Relaxed crystal structures

Ti2Nb3C (I4/mmm), relaxed in r2SCAN:
{"group": "I4/mmm", "cell": {"a": 3.23, "c": 18.427}, "sites": [["Ti", "4e", 0, 0, 0.2033], ["Nb", "2a", 0, 0, 0], ["Nb", "4e", 0, 0, 0.3863], ["C", "2b", 0, 0, 0.5]]}

Ti2Nb3C (C2/m), relaxed in r2SCAN:
{"group": "C2/m", "cell": {"a": 5.046, "b": 3.158, "c": 11.814, "beta": 97.66}, "sites": [["C", "2a", 0, 0, 0], ["Ti", "4i", 0.3682, 0, 0.1007], ["Nb", "4i", 0.9381, 0, 0.3091], ["Nb", "2d", 0.5, 0, 0.5]]}

Ti2Nb3C (C2/m), relaxed in r2SCAN:
{"group": "C2/m", "cell": {"a": 5.11, "b": 3.18, "c": 150.338, "beta": 91.57}, "sites": [["C", "2a", 0, 0, 0], ["C", "4i", 0.3176, 0, 0.0321], ["C", "4i", 0.6351, 0, 0.0643], ["C", "4i", -0.0475, 0, 0.0964], ["C", "4i", 0.2698, 0, 0.1286], ["C", "4i", 0.5851, 0, 0.1607], ["C", "4i", -0.0929, 0, 0.1928], ["Ti", "4i", 0.3424, 0, 0.0076], ["Ti", "4i", -0.0248, 0, 0.0245], ["Ti", "4i", 0.66, 0, 0.0397], ["Ti", "4i", 0.2927, 0, 0.0567], ["Ti", "4i", -0.0225, 0, 0.0719], ["Ti", "4i", 0.6101, 0, 0.0888], ["Ti", "4i", 0.2949, 0, 0.104], ["Ti", "4i", -0.0726, 0, 0.121], ["Ti", "4i", 0.6121, 0, 0.1362], ["Ti", "4i", 0.2427, 0, 0.1531], ["Ti", "4i", -0.0726, 0, 0.1683], ["Ti", "4i", 0.5648, 0, 0.1852], ["Ti", "4i", 0.249, 0, 0.2006], ["Nb", "2d", 0.5, 0, 0.5], ["Nb", "4i", 0.9881, 0, 0.4851], ["Nb", "4i", 0.4762, 0, 0.4701], ["Nb", "4i", 0.9643, 0, 0.4552], ["Nb", "4i", 0.4523, 0, 0.4403], ["Nb", "4i", 0.9404, 0, 0.4254], ["Nb", "4i", 0.4285, 0, 0.4104], ["Nb", "4i", 0.9166, 0, 0.3955], ["Nb", "4i", 0.4047, 0, 0.3806], ["Nb", "4i", 0.8927, 0, 0.3656], ["Nb", "4i", 0.3809, 0, 0.3507], ["Nb", "4i", 0.869, 0, 0.3358], ["Nb", "4i", 0.357, 0, 0.3208], ["Nb", "4i", 0.8451, 0, 0.3059], ["Nb", "4i", 0.3331, 0, 0.291], ["Nb", "4i", 0.8211, 0, 0.276], ["Nb", "4i", 0.3094, 0, 0.2612], ["Nb", "4i", 0.7973, 0, 0.2462], ["Nb", "4i", 0.2858, 0, 0.2312], ["Nb", "4i", 0.7727, 0, 0.2168]]}

Ti2Nb3C (P-1), relaxed in r2SCAN:
{"group": "P-1", "cell": {"a": 3.002, "b": 10.583, "c": 35.47, "alpha": 91.49, "beta": 88.9, "gamma": 88.27}, "sites": [["C", "1a", 0, 0, 0], ["C", "1c", 0, 0.5, 0], ["C", "2i", 0.4998, 0.2498, -0.0003], ["C", "2i", 0.9246, 0.1832, 0.1372], ["C", "2i", 0.4379, 0.4333, 0.1363], ["C", "2i", 0.9484, 0.6833, 0.1373], ["C", "2i", 0.4329, 0.9332, 0.138], ["Ti", "2i", 0.9938, 0.1694, 0.0324], ["Ti", "2i", 0.4947, 0.4187, 0.0323], ["Ti", "2i", 0.9946, 0.6691, 0.0326], ["Ti", "2i", 0.4937, 0.9198, 0.0326], ["Ti", "2i", 0.9355, 0.0136, 0.1053], ["Ti", "2i", 0.4369, 0.2623, 0.1043], ["Ti", "2i", 0.9475, 0.5152, 0.1044], ["Ti", "2i", 0.447, 0.7653, 0.1054], ["Ti", "2i", 0.9286, 0.3534, 0.1692], ["Ti", "2i", 0.4517, 0.6018, 0.1704], ["Ti", "2i", 0.9298, 0.8517, 0.1713], ["Ti", "2i", 0.411, 0.1032, 0.1705], ["Nb", "2i", 0.5597, 0.9811, 0.2411], ["Nb", "2i", 0.801, 0.233, 0.2403], ["Nb", "2i", 0.0681, 0.4863, 0.2401], ["Nb", "2i", 0.2818, 0.7385, 0.2414], ["Nb", "2i", 0.1698, 0.1168, 0.3052], ["Nb", "2i", 0.4157, 0.3653, 0.3049], ["Nb", "2i", 0.6504, 0.6139, 0.3057], ["Nb", "2i", 0.9089, 0.8648, 0.3053], ["Nb", "2i", 0.5223, 0.9956, 0.3702], ["Nb", "2i", 0.7723, 0.2449, 0.3699], ["Nb", "2i", 0.0241, 0.494, 0.3701], ["Nb", "2i", 0.2712, 0.7443, 0.3706], ["Nb", "2i", 0.1359, 0.1226, 0.4352], ["Nb", "2i", 0.3868, 0.3727, 0.4349], ["Nb", "2i", 0.6343, 0.6229, 0.4354], ["Nb", "2i", 0.8862, 0.8726, 0.4349], ["Nb", "1f", 0.5, 0, 0.5], ["Nb", "1g", 0, 0.5, 0.5], ["Nb", "2i", 0.7505, 0.25, 0.4998]]}

Ti2Nb3C (P-1), relaxed in r2SCAN:
{"group": "P-1", "cell": {"a": 3.008, "b": 8.906, "c": 41.992, "alpha": 89.24, "beta": 91.05, "gamma": 89.75}, "sites": [["C", "2i", 0.2536, 0.1267, 0.0175], ["C", "2i", 0.7606, 0.3793, 0.0526], ["C", "2i", 0.2672, 0.6305, 0.0882], ["C", "2i", 0.7732, 0.8841, 0.1229], ["C", "2i", 0.2689, 0.136, 0.1573], ["C", "2i", 0.7553, 0.3862, 0.192], ["Ti", "2i", 0.7624, 0.1391, 0.0519], ["Ti", "2i", 0.2693, 0.3913, 0.0871], ["Ti", "2i", 0.7762, 0.6448, 0.123], ["Ti", "2i", 0.2829, 0.8956, 0.1579], ["Ti", "2i", 0.7751, 0.1477, 0.1925], ["Ti", "2i", 0.254, 0.3839, 0.2271], ["Ti", "2i", 0.2551, 0.8865, 0.017], ["Ti", "2i", 0.252, 0.3667, 0.0182], ["Ti", "2i", 0.7585, 0.619, 0.0537], ["Ti", "2i", 0.2642, 0.8703, 0.0884], ["Ti", "2i", 0.7631, 0.1229, 0.1232], ["Ti", "2i", 0.2558, 0.3757, 0.158], ["Nb", "2i", 0.7625, 0.6332, 0.1942], ["Nb", "2i", 0.1542, 0.8863, 0.2268], ["Nb", "2i", 0.4977, 0.1261, 0.2597], ["Nb", "2i", 0.4996, 0.6375, 0.258], ["Nb", "2i", 0.8338, 0.3805, 0.2911], ["Nb", "2i", 0.826, 0.8814, 0.2904], ["Nb", "2i", 0.1685, 0.1316, 0.3236], ["Nb", "2i", 0.1677, 0.6299, 0.3227], ["Nb", "2i", 0.5, 0.3813, 0.3553], ["Nb", "2i", 0.4982, 0.8799, 0.3551], ["Nb", "2i", 0.834, 0.129, 0.3877], ["Nb", "2i", 0.8323, 0.6297, 0.3872], ["Nb", "2i", 0.1697, 0.3785, 0.4196], ["Nb", "2i", 0.1692, 0.878, 0.4195], ["Nb", "2i", 0.5029, 0.127, 0.4518], ["Nb", "2i", 0.4997, 0.6271, 0.4516], ["Nb", "2i", 0.8355, 0.3759, 0.4839], ["Nb", "2i", 0.8333, 0.8755, 0.4839]]}

Ti2Nb3C (C2), relaxed in r2SCAN:
{"group": "C2", "cell": {"a": 5.963, "b": 8.852, "c": 42.443, "beta": 92.52}, "sites": [["C", "4c", 0.2501, 0.25, -0.0002], ["C", "4c", 0.0111, 0, 0.036], ["C", "4c", 0.2724, 0.2501, 0.072], ["C", "4c", 0.0335, -0.0002, 0.1084], ["C", "4c", 0.0336, 0.5005, 0.1082], ["C", "4c", 0.2875, 0.2502, 0.1445], ["Ti", "4c", 0.2422, 0, 0], ["Ti", "4c", 0.0166, 0.2372, 0.0347], ["Ti", "4c", 0.0051, 0.7629, 0.0348], ["Ti", "4c", 0.2673, 0.0131, 0.0736], ["Ti", "4c", 0.2781, 0.4872, 0.0736], ["Ti", "4c", 0.0406, 0.2521, 0.1078], ["Ti", "4c", 0.0239, 0.7481, 0.1085], ["Ti", "4c", 0.2948, 0.0125, 0.1427], ["Ti", "4c", 0.2942, 0.4876, 0.1427], ["Ti", "4c", 0.038, 0.2505, 0.179], ["Ti", "4c", 0.0454, 0.7493, 0.1797], ["Ti", "4c", 0.8863, -0.0001, 0.3389], ["Nb", "4c", 0.214, -0.0004, 0.2111], ["Nb", "4c", 0.2154, 0.5009, 0.2114], ["Nb", "4c", 0.3701, 0.2508, 0.2423], ["Nb", "4c", 0.3692, 0.7503, 0.2423], ["Nb", "4c", 0.547, 0.0009, 0.2759], ["Nb", "4c", 0.5452, 0.4999, 0.2752], ["Nb", "4c", 0.7098, 0.254, 0.3075], ["Nb", "4c", 0.7094, 0.7465, 0.3075], ["Nb", "4c", 0.8871, 0.5, 0.3391], ["Nb", "4c", 0.0681, 0.2532, 0.3714], ["Nb", "4c", 0.0681, 0.7467, 0.3714], ["Nb", "4c", 0.2331, -0.0001, 0.4029], ["Nb", "4c", 0.2353, 0.4999, 0.4036], ["Nb", "4c", 0.4058, 0.2498, 0.4354], ["Nb", "4c", 0.4058, 0.7497, 0.4353], ["Nb", "4c", 0.5799, -0.0002, 0.468], ["Nb", "4c", 0.5797, 0.4998, 0.4678], ["Nb", "4c", 0.75, 0.2498, 0.5]]}

Ti2Nb3C (P-1), relaxed in r2SCAN:
{"group": "P-1", "cell": {"a": 6, "b": 5.323, "c": 21.367, "alpha": 86.77, "beta": 92.86, "gamma": 55.68}, "sites": [["C", "2i", 0.0164, 0.2319, 0.036], ["C", "2i", 0.0453, 0.6962, 0.1084], ["C", "2i", 0.5453, 0.6956, 0.1077], ["Ti", "2i", 0.2496, 0.7544, 0.0389], ["Ti", "2i", 0.7857, 0.7063, 0.0391], ["Ti", "2i", 0.8071, 0.1997, 0.1089], ["Ti", "2i", 0.2976, 0.1914, 0.1071], ["Ti", "2i", 0.3245, 0.6583, 0.1766], ["Ti", "2i", 0.8208, 0.665, 0.1765], ["Nb", "2i", 0.2392, 0.127, 0.2447], ["Nb", "2i", 0.741, 0.1266, 0.2464], ["Nb", "2i", 0.675, 0.5969, 0.306], ["Nb", "2i", 0.1755, 0.5963, 0.3059], ["Nb", "2i", 0.6197, 0.0638, 0.372], ["Nb", "2i", 0.1201, 0.0636, 0.372], ["Nb", "2i", 0.0583, 0.5314, 0.436], ["Nb", "2i", 0.5579, 0.5322, 0.436], ["Nb", "1b", 0, 0, 0.5], ["Nb", "1f", 0.5, 0, 0.5]]}

Ti2Nb3C (P-1), relaxed in r2SCAN:
{"group": "P-1", "cell": {"a": 5.961, "b": 5.331, "c": 28.379, "alpha": 91.24, "beta": 92.23, "gamma": 55.98}, "sites": [["C", "2i", 0.0049, 0.2502, 0.0269], ["C", "2i", 0.0149, 0.7496, 0.0813], ["C", "2i", 0.5145, 0.7506, 0.0809], ["C", "2i", 0.018, 0.25, 0.1352], ["Ti", "2i", 0.237, 0.7754, 0.0292], ["Ti", "2i", 0.7733, 0.7247, 0.0291], ["Ti", "2i", 0.7699, 0.2543, 0.0805], ["Ti", "2i", 0.2572, 0.2459, 0.0814], ["Ti", "2i", 0.2627, 0.7744, 0.1325], ["Ti", "2i", 0.7864, 0.7254, 0.1325], ["Ti", "2i", 0.767, 0.2507, 0.1871], ["Ti", "2i", 0.2763, 0.2489, 0.1878], ["Nb", "2i", 0.2008, 0.7482, 0.2353], ["Nb", "2i", 0.6986, 0.752, 0.2353], ["Nb", "2i", 0.1032, 0.2503, 0.2816], ["Nb", "2i", 0.6024, 0.2499, 0.2817], ["Nb", "2i", 0.5274, 0.7514, 0.3315], ["Nb", "2i", 0.0287, 0.7491, 0.3315], ["Nb", "2i", 0.4479, 0.2504, 0.3794], ["Nb", "2i", 0.9475, 0.25, 0.3793], ["Nb", "2i", 0.8671, 0.7504, 0.4273], ["Nb", "2i", 0.3674, 0.75, 0.4274], ["Nb", "2i", 0.7896, 0.2501, 0.4763], ["Nb", "2i", 0.2898, 0.2502, 0.4763]]}

Ti2Nb3C (P-1), relaxed in r2SCAN:
{"group": "P-1", "cell": {"a": 2.958, "b": 9.1, "c": 7.343, "alpha": 108.95, "beta": 92.56, "gamma": 88.88}, "sites": [["C", "2i", 0.239, 0.1514, 0.1047], ["Ti", "2i", 0.749, 0.2057, 0.3178], ["Ti", "2i", 0.2719, 0.9165, 0.1056], ["Nb", "2i", 0.2275, 0.3919, 0.1013], ["Nb", "2i", 0.6427, 0.7013, 0.301], ["Nb", "1b", 0, 0, 0.5], ["Nb", "1g", 0, 0.5, 0.5]]}

Ti2Nb3C (P-1), relaxed in r2SCAN:
{"group": "P-1", "cell": {"a": 5.95, "b": 5.338, "c": 42.597, "alpha": 91.1, "beta": 91.83, "gamma": 56.14}, "sites": [["C", "2i", 0.0045, 0.25, 0.0176], ["C", "2i", 0.0127, 0.7504, 0.0535], ["C", "2i", 0.0206, 0.2511, 0.0898], ["C", "2i", 0.5214, 0.2506, 0.0894], ["C", "2i", 0.0294, 0.7517, 0.1259], ["C", "2i", 0.5324, 0.2514, 0.1613], ["Ti", "2i", 0.2359, 0.7738, 0.0177], ["Ti", "2i", 0.7726, 0.7261, 0.0178], ["Ti", "2i", 0.2456, 0.2742, 0.055], ["Ti", "2i", 0.7806, 0.227, 0.055], ["Ti", "2i", 0.2621, 0.7516, 0.0897], ["Ti", "2i", 0.7804, 0.7504, 0.0898], ["Ti", "2i", 0.2732, 0.2748, 0.1241], ["Ti", "2i", 0.785, 0.2276, 0.1246], ["Ti", "2i", 0.7809, 0.7772, 0.1619], ["Ti", "2i", 0.2993, 0.7267, 0.1612], ["Ti", "2i", 0.2815, 0.247, 0.195], ["Ti", "2i", 0.7846, 0.2554, 0.1959], ["Nb", "2i", 0.1939, 0.7519, 0.2275], ["Nb", "2i", 0.6973, 0.7499, 0.2281], ["Nb", "2i", 0.1045, 0.2482, 0.2587], ["Nb", "2i", 0.6037, 0.2491, 0.2586], ["Nb", "2i", 0.5283, 0.7466, 0.2916], ["Nb", "2i", 0.0274, 0.7482, 0.2916], ["Nb", "2i", 0.4463, 0.2481, 0.3235], ["Nb", "2i", 0.9477, 0.2473, 0.3236], ["Nb", "2i", 0.8644, 0.7478, 0.3555], ["Nb", "2i", 0.3644, 0.7479, 0.3555], ["Nb", "2i", 0.786, 0.2482, 0.3878], ["Nb", "2i", 0.2857, 0.2481, 0.3878], ["Nb", "2i", 0.2037, 0.7484, 0.4197], ["Nb", "2i", 0.7035, 0.7485, 0.4197], ["Nb", "2i", 0.1225, 0.2489, 0.4518], ["Nb", "2i", 0.6226, 0.2491, 0.4518], ["Nb", "2i", 0.542, 0.7497, 0.484], ["Nb", "2i", 0.042, 0.7497, 0.484]]}

Ti2Nb3C (P-1), relaxed in r2SCAN:
{"group": "P-1", "cell": {"a": 5.328, "b": 5.332, "c": 28.418, "alpha": 92.18, "beta": 92.09, "gamma": 112}, "sites": [["Ti", "2i", 0.1735, 0.4231, 0.3129], ["Ti", "2i", 0.22, 0.9446, 0.3675], ["Ti", "2i", 0.2297, 0.4835, 0.4196], ["Ti", "2i", 0.2588, 0.9833, 0.4709], ["Ti", "2i", 0.2776, 0.5025, 0.5292], ["Ti", "2i", 0.2835, 0.0382, 0.5814], ["Ti", "2i", 0.3037, 0.53, 0.6325], ["Ti", "2i", 0.3177, 0.0698, 0.6878], ["Nb", "2i", 0.0515, 0.3016, 0.0237], ["Nb", "2i", 0.0387, 0.7891, 0.7817], ["Nb", "2i", 0.0808, 0.8319, 0.2646], ["Nb", "2i", 0.1385, 0.3873, 0.8315], ["Nb", "2i", 0.1535, 0.9036, 0.0725], ["Nb", "2i", 0.2416, 0.9918, 0.8794], ["Nb", "2i", 0.2576, 0.5077, 0.1206], ["Nb", "2i", 0.3461, 0.5967, 0.9273], ["Nb", "2i", 0.3627, 0.1114, 0.1684], ["Nb", "2i", 0.417, 0.6694, 0.7353], ["Nb", "2i", 0.4623, 0.7122, 0.2184], ["Nb", "2i", 0.4482, 0.1985, 0.9763], ["C", "2i", 0.026, 0.2759, 0.5809], ["C", "2i", 0.4503, 0.6996, 0.3648], ["C", "2i", 0.4742, 0.2233, 0.4187], ["C", "2i", 0.4916, 0.7416, 0.4731]]}

Ti2Nb3C (P21/m), no spin, relaxed in r2SCAN:
{"group": "P2_1/m", "cell": {"a": 7.45, "b": 3.174, "c": 47.441, "beta": 95.51}, "sites": [["Ti", "2e", 0.342, 0.25, 0.0079], ["Ti", "2e", 0.0059, 0.75, 0.0258], ["Ti", "2e", 0.6799, 0.25, 0.0448], ["Ti", "2e", 0.3874, 0.75, 0.066], ["Ti", "2e", 0.0604, 0.25, 0.0848], ["Ti", "2e", 0.7239, 0.75, 0.1027], ["Ti", "2e", 0.4094, 0.25, 0.1189], ["Ti", "2e", 0.0735, 0.75, 0.1364], ["Ti", "2e", 0.7514, 0.25, 0.1549], ["Ti", "2e", 0.437, 0.75, 0.1747], ["Ti", "2e", 0.1413, 0.25, 0.1902], ["Ti", "2e", 0.8481, 0.75, 0.2074], ["C", "2e", 0.8444, 0.25, 0.0097], ["C", "2e", 0.5149, 0.75, 0.028], ["C", "2e", 0.5514, 0.25, 0.0826], ["C", "2e", 0.2225, 0.75, 0.1009], ["C", "2e", 0.9096, 0.25, 0.1201], ["C", "2e", 0.5836, 0.75, 0.1393], ["Nb", "2e", 0.5623, 0.25, 0.2214], ["Nb", "2e", 0.278, 0.75, 0.2364], ["Nb", "2e", -0.0064, 0.25, 0.2523], ["Nb", "2e", 0.7006, 0.75, 0.2679], ["Nb", "2e", 0.4085, 0.25, 0.2844], ["Nb", "2e", 0.1191, 0.75, 0.3004], ["Nb", "2e", 0.8307, 0.25, 0.3163], ["Nb", "2e", 0.543, 0.75, 0.3322], ["Nb", "2e", 0.2543, 0.25, 0.3482], ["Nb", "2e", 0.9639, 0.75, 0.3642], ["Nb", "2e", 0.6734, 0.25, 0.3802], ["Nb", "2e", 0.3832, 0.75, 0.3964], ["Nb", "2e", 0.0938, 0.25, 0.4122], ["Nb", "2e", 0.8046, 0.75, 0.4281], ["Nb", "2e", 0.5146, 0.25, 0.4441], ["Nb", "2e", 0.2244, 0.75, 0.4601], ["Nb", "2e", 0.9345, 0.25, 0.476], ["Nb", "2e", 0.6448, 0.75, 0.4919]]}
